Relaxed structures: I4/mmm NbPd3(001) on Fm-3m Ar(100)

8 cells of NbPd3(001) on 9 of Ar(100), with [1-10] along [011]; the film is strained by −0.4% and −0.4% in the plane and +0.5% along its normal. The learned potential PET-MAD placed the film on the substrate, for up to three pairs of terminations. DFT then relaxed up to 6 Å on each side of the interface, with the rest of the substrate held and the rest of the film rigid, and the same atoms of each slab alone.

The interface (63 Ar, 24 Nb and 72 Pd atoms), relaxed in r2SCAN+rVV10:
159
Lattice="10.981 0 0 0 10.981 0 0 0 43.2" pbc="T T F"
Ar 3.604 3.652 6.95
Ar 7.265 3.652 6.95
Ar 10.925 3.652 6.95
Ar 3.604 7.312 6.95
Ar 7.265 7.312 6.95
Ar 10.925 7.312 6.95
Ar 3.604 10.973 6.95
Ar 7.265 10.973 6.95
Ar 10.925 10.973 6.95
Ar 1.801 1.823 9.69
Ar 5.461 1.823 9.69
Ar 9.121 1.823 9.69
Ar 1.801 5.484 9.69
Ar 5.461 5.484 9.69
Ar 9.121 5.484 9.69
Ar 1.801 9.144 9.69
Ar 5.461 9.144 9.69
Ar 9.121 9.144 9.69
Ar 0 0 12.418
Ar 3.66 0 12.418
Ar 7.321 0 12.418
Ar 0 3.66 12.418
Ar 3.66 3.66 12.418
Ar 7.321 3.66 12.418
Ar 0 7.321 12.418
Ar 3.66 7.321 12.418
Ar 7.321 7.321 12.418
Ar 1.83 1.83 15.006
Ar 5.49 1.83 15.006
Ar 9.151 1.83 15.006
Ar 1.83 5.49 15.006
Ar 5.49 5.49 15.006
Ar 9.151 5.49 15.006
Ar 1.83 9.151 15.006
Ar 5.49 9.151 15.006
Ar 9.151 9.151 15.006
Ar 0 0 17.594
Ar 3.66 0 17.594
Ar 7.321 0 17.594
Ar 0 3.66 17.594
Ar 3.66 3.66 17.594
Ar 7.321 3.66 17.594
Ar 0 7.321 17.594
Ar 3.66 7.321 17.594
Ar 7.321 7.321 17.594
Ar 5.52 1.842 20.292
Ar 9.206 1.794 20.281
Ar 1.873 1.897 20.331
Ar 9.175 5.445 20.324
Ar 5.535 5.501 20.299
Ar 1.861 5.556 20.274
Ar 5.482 9.149 20.263
Ar 9.163 9.097 20.274
Ar 1.831 9.236 20.308
Ar 7.34 10.872 22.872
Ar 3.72 0.112 23.043
Ar 10.979 0.055 23.042
Ar 7.436 3.495 23.04
Ar 0.095 3.747 22.99
Ar 3.774 3.826 23.002
Ar 0.057 7.38 22.965
Ar 3.639 7.444 22.962
Ar 7.335 7.233 23.069
Pd 0.476 1.032 26.321
Pd 3.22 1.031 26.321
Pd 5.965 1.032 26.321
Pd 8.711 1.032 26.32
Pd 0.475 3.777 26.318
Pd 3.219 3.776 26.319
Pd 5.965 3.777 26.322
Pd 8.711 3.778 26.322
Pd 0.475 6.522 26.32
Pd 3.22 6.521 26.32
Pd 5.965 6.521 26.321
Pd 8.711 6.521 26.322
Pd 0.476 9.267 26.321
Pd 3.22 9.267 26.321
Pd 5.966 9.267 26.322
Pd 8.711 9.267 26.322
Nb 1.848 2.404 28.195
Pd 4.593 2.404 28.185
Nb 7.338 2.403 28.195
Pd 10.083 2.404 28.185
Pd 1.847 5.149 28.183
Nb 4.593 5.149 28.195
Pd 7.338 5.15 28.187
Nb 10.084 5.149 28.194
Nb 1.848 7.894 28.194
Pd 4.593 7.894 28.186
Nb 7.338 7.895 28.195
Pd 10.083 7.895 28.186
Pd 1.848 10.639 28.186
Nb 4.594 10.639 28.195
Pd 7.338 10.64 28.186
Nb 10.083 10.64 28.195
Pd 0.475 1.031 30.221
Pd 3.221 1.031 30.221
Pd 5.966 1.031 30.221
Pd 8.711 1.031 30.221
Pd 0.475 3.777 30.221
Pd 3.22 3.777 30.221
Pd 5.966 3.776 30.221
Pd 8.711 3.777 30.221
Pd 0.475 6.522 30.221
Pd 3.22 6.521 30.221
Pd 5.966 6.522 30.222
Pd 8.711 6.522 30.222
Pd 0.475 9.267 30.221
Pd 3.221 9.267 30.221
Pd 5.966 9.267 30.221
Pd 8.711 9.267 30.221
Pd 1.849 2.404 32.223
Nb 4.592 2.404 32.182
Pd 7.34 2.404 32.223
Nb 10.082 2.404 32.182
Nb 1.846 5.149 32.182
Pd 4.595 5.149 32.223
Nb 7.337 5.149 32.182
Pd 10.085 5.149 32.223
Pd 1.849 7.895 32.223
Nb 4.592 7.894 32.182
Pd 7.34 7.895 32.223
Nb 10.082 7.894 32.182
Nb 1.846 10.639 32.182
Pd 4.595 10.64 32.223
Nb 7.337 10.639 32.182
Pd 10.085 10.64 32.223
Pd 0.477 1.032 34.232
Pd 3.222 1.031 34.233
Pd 5.968 1.032 34.232
Pd 8.713 1.031 34.233
Pd 0.477 3.776 34.233
Pd 3.223 3.777 34.232
Pd 5.968 3.776 34.233
Pd 8.713 3.777 34.232
Pd 0.477 6.522 34.232
Pd 3.222 6.522 34.233
Pd 5.968 6.522 34.232
Pd 8.713 6.522 34.233
Pd 0.477 9.267 34.233
Pd 3.223 9.267 34.232
Pd 5.968 9.267 34.233
Pd 8.713 9.267 34.232
Nb 1.854 2.406 36.162
Pd 4.592 2.408 36.213
Nb 7.344 2.406 36.162
Pd 10.083 2.408 36.213
Pd 1.847 5.153 36.213
Nb 4.599 5.151 36.162
Pd 7.337 5.153 36.213
Nb 10.09 5.151 36.162
Nb 1.854 7.896 36.162
Pd 4.592 7.898 36.213
Nb 7.344 7.896 36.162
Pd 10.083 7.898 36.213
Pd 1.847 10.643 36.213
Nb 4.599 10.642 36.162
Pd 7.337 10.643 36.213
Nb 10.09 10.642 36.162

The strained slab of I4/mmm NbPd3(001) alone (24 Nb and 72 Pd atoms), relaxed in r2SCAN+rVV10:
96
Lattice="10.981 0 0 0 10.981 0 0 0 23.04" pbc="T T F"
Pd 0.474 1.031 6.579
Pd 3.22 1.031 6.579
Pd 5.965 1.031 6.579
Pd 8.71 1.031 6.579
Pd 0.474 3.777 6.579
Pd 3.22 3.777 6.579
Pd 5.965 3.777 6.579
Pd 8.71 3.777 6.579
Pd 0.474 6.522 6.579
Pd 3.22 6.522 6.579
Pd 5.965 6.522 6.579
Pd 8.71 6.522 6.579
Pd 0.474 9.267 6.579
Pd 3.22 9.267 6.579
Pd 5.965 9.267 6.579
Pd 8.71 9.267 6.579
Nb 1.847 2.404 8.448
Pd 4.592 2.404 8.442
Nb 7.338 2.404 8.448
Pd 10.082 2.404 8.442
Pd 1.847 5.149 8.442
Nb 4.592 5.149 8.448
Pd 7.337 5.149 8.442
Nb 10.083 5.149 8.448
Nb 1.847 7.894 8.448
Pd 4.592 7.894 8.442
Nb 7.338 7.894 8.448
Pd 10.082 7.894 8.442
Pd 1.847 10.64 8.442
Nb 4.592 10.64 8.448
Pd 7.337 10.64 8.442
Nb 10.083 10.64 8.448
Pd 0.474 1.031 10.476
Pd 3.22 1.031 10.476
Pd 5.965 1.031 10.476
Pd 8.71 1.031 10.476
Pd 0.474 3.776 10.476
Pd 3.22 3.777 10.476
Pd 5.965 3.776 10.476
Pd 8.71 3.777 10.476
Pd 0.474 6.522 10.476
Pd 3.22 6.521 10.476
Pd 5.965 6.522 10.476
Pd 8.71 6.521 10.476
Pd 0.474 9.267 10.476
Pd 3.22 9.267 10.476
Pd 5.965 9.267 10.476
Pd 8.71 9.267 10.476
Nb 4.59 2.403 12.435
Nb 10.081 2.403 12.435
Nb 1.845 5.148 12.435
Nb 7.336 5.148 12.435
Nb 4.59 7.894 12.435
Nb 10.081 7.894 12.435
Nb 1.845 10.639 12.435
Nb 7.336 10.639 12.435
Pd 1.848 2.404 12.476
Pd 7.339 2.404 12.476
Pd 4.593 5.149 12.476
Pd 10.084 5.149 12.476
Pd 1.848 7.894 12.476
Pd 7.339 7.894 12.476
Pd 4.593 10.639 12.476
Pd 10.084 10.639 12.476
Pd 0.476 1.031 14.485
Pd 3.221 1.031 14.486
Pd 5.967 1.031 14.485
Pd 8.711 1.031 14.486
Pd 0.476 3.776 14.486
Pd 3.221 3.776 14.485
Pd 5.966 3.776 14.486
Pd 8.712 3.776 14.485
Pd 0.476 6.522 14.485
Pd 3.221 6.521 14.486
Pd 5.967 6.522 14.485
Pd 8.711 6.521 14.486
Pd 0.476 9.266 14.486
Pd 3.221 9.267 14.485
Pd 5.966 9.266 14.486
Pd 8.712 9.267 14.485
Nb 1.853 2.406 16.415
Nb 7.343 2.406 16.415
Nb 4.598 5.151 16.415
Nb 10.088 5.151 16.415
Nb 1.853 7.896 16.415
Nb 7.343 7.896 16.415
Nb 4.598 10.641 16.415
Nb 10.088 10.641 16.415
Pd 4.591 2.407 16.466
Pd 10.081 2.407 16.466
Pd 1.846 5.152 16.466
Pd 7.336 5.152 16.466
Pd 4.591 7.898 16.466
Pd 10.081 7.898 16.466
Pd 1.846 10.643 16.466
Pd 7.336 10.643 16.466

The interface (63 Ar, 24 Nb and 72 Pd atoms), relaxed in r2SCAN+rVV10:
159
Lattice="10.981 0 0 0 10.981 0 0 0 43.2" pbc="T T F"
Ar 3.604 3.652 6.724
Ar 7.265 3.652 6.724
Ar 10.925 3.652 6.724
Ar 3.604 7.312 6.724
Ar 7.265 7.312 6.724
Ar 10.925 7.312 6.724
Ar 3.604 10.973 6.724
Ar 7.265 10.973 6.724
Ar 10.925 10.973 6.724
Ar 1.801 1.823 9.464
Ar 5.461 1.823 9.464
Ar 9.121 1.823 9.464
Ar 1.801 5.484 9.464
Ar 5.461 5.484 9.464
Ar 9.121 5.484 9.464
Ar 1.801 9.144 9.464
Ar 5.461 9.144 9.464
Ar 9.121 9.144 9.464
Ar 0 0 12.192
Ar 3.66 0 12.192
Ar 7.321 0 12.192
Ar 0 3.66 12.192
Ar 3.66 3.66 12.192
Ar 7.321 3.66 12.192
Ar 0 7.321 12.192
Ar 3.66 7.321 12.192
Ar 7.321 7.321 12.192
Ar 1.83 1.83 14.78
Ar 5.49 1.83 14.78
Ar 9.151 1.83 14.78
Ar 1.83 5.49 14.78
Ar 5.49 5.49 14.78
Ar 9.151 5.49 14.78
Ar 1.83 9.151 14.78
Ar 5.49 9.151 14.78
Ar 9.151 9.151 14.78
Ar 0 0 17.368
Ar 3.66 0 17.368
Ar 7.321 0 17.368
Ar 0 3.66 17.368
Ar 3.66 3.66 17.368
Ar 7.321 3.66 17.368
Ar 0 7.321 17.368
Ar 3.66 7.321 17.368
Ar 7.321 7.321 17.368
Ar 5.563 5.43 19.907
Ar 1.761 1.778 20.045
Ar 5.447 1.8 20.025
Ar 9.088 1.871 20.044
Ar 9.191 5.535 20.009
Ar 9.174 9.21 20.017
Ar 1.872 5.448 20.111
Ar 5.509 9.113 20.103
Ar 1.88 9.065 20.279
Ar 7.21 3.766 22.633
Ar 10.906 0.009 22.721
Ar 7.193 0.092 22.727
Ar 10.876 3.718 22.675
Ar 4.095 6.878 22.696
Ar 7.631 7.404 22.731
Ar 3.554 3.351 22.791
Ar 0.687 7.35 23.581
Ar 3.45 10.164 23.587
Pd 3.477 1.84 26.547
Pd 8.969 1.833 26.531
Pd 0.736 4.573 26.542
Pd 6.221 4.58 26.532
Nb 0.734 7.327 26.528
Pd 3.483 7.32 26.547
Pd 8.962 7.324 26.545
Pd 0.728 10.075 26.549
Nb 3.478 10.071 26.529
Pd 6.23 10.066 26.541
Nb 0.737 1.829 26.592
Nb 6.222 1.827 26.598
Nb 3.476 4.58 26.585
Nb 8.976 4.581 26.596
Nb 6.222 7.326 26.587
Nb 8.975 10.066 26.593
Pd 2.109 0.458 28.534
Pd 4.85 0.458 28.532
Pd 7.598 0.46 28.535
Pd 10.342 0.462 28.538
Pd 2.107 3.207 28.538
Pd 4.852 3.207 28.535
Pd 7.597 3.206 28.531
Pd 10.342 3.205 28.535
Pd 2.104 5.954 28.531
Pd 4.851 5.951 28.536
Pd 7.596 5.95 28.535
Pd 10.345 5.954 28.531
Pd 2.106 8.697 28.527
Pd 4.849 8.699 28.532
Pd 7.597 8.696 28.538
Pd 10.345 8.694 28.533
Pd 0.735 1.833 30.548
Pd 6.224 1.833 30.546
Pd 3.479 4.58 30.548
Pd 8.971 4.579 30.546
Pd 0.736 7.324 30.546
Pd 6.223 7.324 30.547
Pd 3.479 10.068 30.547
Pd 8.971 10.068 30.548
Nb 3.479 1.831 30.565
Nb 8.969 1.833 30.569
Nb 0.734 4.582 30.564
Nb 6.224 4.579 30.569
Nb 3.476 7.327 30.558
Nb 8.972 7.324 30.564
Nb 0.737 10.066 30.559
Nb 6.221 10.069 30.564
Pd 2.107 0.461 32.534
Pd 4.852 0.461 32.534
Pd 7.598 0.461 32.534
Pd 10.342 0.461 32.534
Pd 2.106 3.206 32.534
Pd 4.852 3.206 32.534
Pd 7.597 3.206 32.534
Pd 10.343 3.206 32.534
Pd 2.107 5.952 32.534
Pd 4.852 5.951 32.534
Pd 7.598 5.952 32.534
Pd 10.342 5.951 32.534
Pd 2.106 8.696 32.534
Pd 4.852 8.697 32.534
Pd 7.597 8.696 32.534
Pd 10.343 8.697 32.534
Pd 3.478 1.835 34.549
Pd 8.968 1.835 34.549
Pd 0.733 4.58 34.549
Pd 6.223 4.58 34.549
Pd 3.478 7.325 34.549
Pd 8.968 7.325 34.549
Pd 0.733 10.071 34.549
Pd 6.223 10.071 34.549
Nb 0.737 1.836 34.566
Nb 6.228 1.836 34.566
Nb 3.482 4.581 34.566
Nb 8.973 4.581 34.566
Nb 0.737 7.327 34.566
Nb 6.228 7.327 34.566
Nb 3.482 10.072 34.566
Nb 8.973 10.072 34.566
Pd 2.108 0.463 36.425
Pd 4.854 0.463 36.424
Pd 7.598 0.463 36.425
Pd 10.344 0.463 36.424
Pd 2.108 3.208 36.424
Pd 4.853 3.208 36.425
Pd 7.599 3.208 36.424
Pd 10.344 3.208 36.425
Pd 2.108 5.953 36.425
Pd 4.854 5.954 36.424
Pd 7.598 5.953 36.425
Pd 10.344 5.954 36.424
Pd 2.108 8.699 36.424
Pd 4.853 8.698 36.425
Pd 7.599 8.699 36.424
Pd 10.344 8.698 36.425

The strained slab of I4/mmm NbPd3(001) alone (24 Nb and 72 Pd atoms), relaxed in r2SCAN+rVV10:
96
Lattice="10.981 0 0 0 10.981 0 0 0 23.04" pbc="T T F"
Nb 0.737 1.832 6.625
Pd 3.474 1.834 6.577
Nb 6.227 1.832 6.625
Pd 8.965 1.834 6.577
Pd 0.729 4.58 6.577
Nb 3.481 4.579 6.625
Pd 6.221 4.58 6.577
Nb 8.972 4.578 6.625
Nb 0.735 7.322 6.625
Pd 3.474 7.325 6.577
Nb 6.226 7.322 6.625
Pd 8.965 7.325 6.577
Pd 0.73 10.07 6.577
Nb 3.482 10.068 6.625
Pd 6.22 10.07 6.577
Nb 8.972 10.068 6.625
Pd 2.106 0.461 8.572
Pd 4.851 0.461 8.572
Pd 7.596 0.461 8.572
Pd 10.341 0.461 8.572
Pd 2.105 3.207 8.572
Pd 4.851 3.206 8.572
Pd 7.596 3.207 8.572
Pd 10.341 3.206 8.572
Pd 2.106 5.951 8.573
Pd 4.851 5.952 8.573
Pd 7.596 5.951 8.573
Pd 10.341 5.952 8.573
Pd 2.106 8.697 8.572
Pd 4.851 8.696 8.572
Pd 7.596 8.697 8.572
Pd 10.341 8.696 8.572
Pd 0.733 1.833 10.586
Nb 3.478 1.833 10.607
Pd 6.223 1.833 10.586
Nb 8.969 1.833 10.607
Nb 0.733 4.579 10.607
Pd 3.478 4.578 10.586
Nb 6.223 4.579 10.607
Pd 8.968 4.578 10.586
Pd 0.733 7.324 10.586
Nb 3.478 7.324 10.607
Pd 6.223 7.324 10.586
Nb 8.969 7.324 10.607
Nb 0.733 10.069 10.607
Pd 3.478 10.069 10.586
Nb 6.223 10.069 10.607
Pd 8.969 10.069 10.586
Pd 2.106 0.461 12.576
Pd 4.85 0.46 12.577
Pd 7.596 0.461 12.576
Pd 10.341 0.46 12.577
Pd 2.105 3.205 12.577
Pd 4.851 3.206 12.576
Pd 7.596 3.205 12.577
Pd 10.342 3.206 12.576
Pd 2.106 5.951 12.576
Pd 4.85 5.951 12.577
Pd 7.596 5.951 12.576
Pd 10.341 5.951 12.577
Pd 2.105 8.696 12.577
Pd 4.851 8.696 12.576
Pd 7.596 8.696 12.577
Pd 10.342 8.696 12.576
Nb 0.736 1.836 14.608
Pd 3.477 1.834 14.591
Nb 6.226 1.836 14.608
Pd 8.967 1.834 14.591
Pd 0.731 4.58 14.591
Nb 3.481 4.581 14.608
Pd 6.222 4.58 14.591
Nb 8.972 4.581 14.608
Nb 0.736 7.326 14.608
Pd 3.477 7.325 14.591
Nb 6.226 7.326 14.608
Pd 8.967 7.325 14.591
Pd 0.731 10.07 14.591
Nb 3.481 10.071 14.608
Pd 6.222 10.07 14.591
Nb 8.972 10.071 14.608
Pd 2.107 0.462 16.467
Pd 4.853 0.462 16.466
Pd 7.597 0.462 16.467
Pd 10.343 0.462 16.466
Pd 2.107 3.208 16.466
Pd 4.852 3.207 16.467
Pd 7.598 3.208 16.466
Pd 10.342 3.207 16.467
Pd 2.107 5.953 16.467
Pd 4.853 5.953 16.466
Pd 7.597 5.953 16.467
Pd 10.343 5.953 16.466
Pd 2.107 8.698 16.466
Pd 4.852 8.698 16.467
Pd 7.598 8.698 16.466
Pd 10.342 8.698 16.467
